Relaxed crystal structures

Sc2MgHg (Fm-3m), relaxed in r2SCAN:
{"group": "Fm-3m", "cell": {"a": 7.042}, "sites": [["Sc", "8c", 0.25, 0.25, 0.25], ["Mg", "4a", 0, 0, 0], ["Hg", "4b", 0.5, 0.5, 0.5]]}

ScMg2 (Cmcm), relaxed in r2SCAN:
{"group": "Cmcm", "cell": {"a": 3.283, "b": 16.404, "c": 5.173}, "sites": [["Sc", "4c", 0, 0.0583, 0.25], ["Mg", "4c", 0, 0.3909, 0.25], ["Mg", "4c", 0, 0.7263, 0.25]]}

ScMg5 (P-62m), relaxed in r2SCAN:
{"group": "P-62m", "cell": {"a": 5.576, "c": 5.115}, "sites": [["Sc", "1a", 0, 0, 0], ["Mg", "2c", "1/3", "2/3", 0], ["Mg", "3g", 0.3447, 0, 0.5]]}
